Relaxed surfaces of In3Se2 (R-3m)

Miller indices refer to the conventional cell with roughly a = 4.0 Å, c = 29.9 Å. A slab's termination, or an adsorbate's site, needn't be the most stable one. Unless it was free, the lattice is the bulk crystal's, which may come from another functional.

A (0001) slab (6 In and 4 Se atoms), relaxed in r2SCAN+rVV10:
10
Lattice="3.98 0 0 -1.99 3.4467 0 0 0 31.4028" pbc="T T F"
Se 0 0 7.137
In 1.99 1.149 8.48
In 0 2.298 10.703
In 0 0 12.921
Se 1.99 1.149 14.266
Se 0 2.298 17.137
In 0 0 18.482
In 1.99 1.149 20.699
In 0 2.298 22.923
Se 0 0 24.266
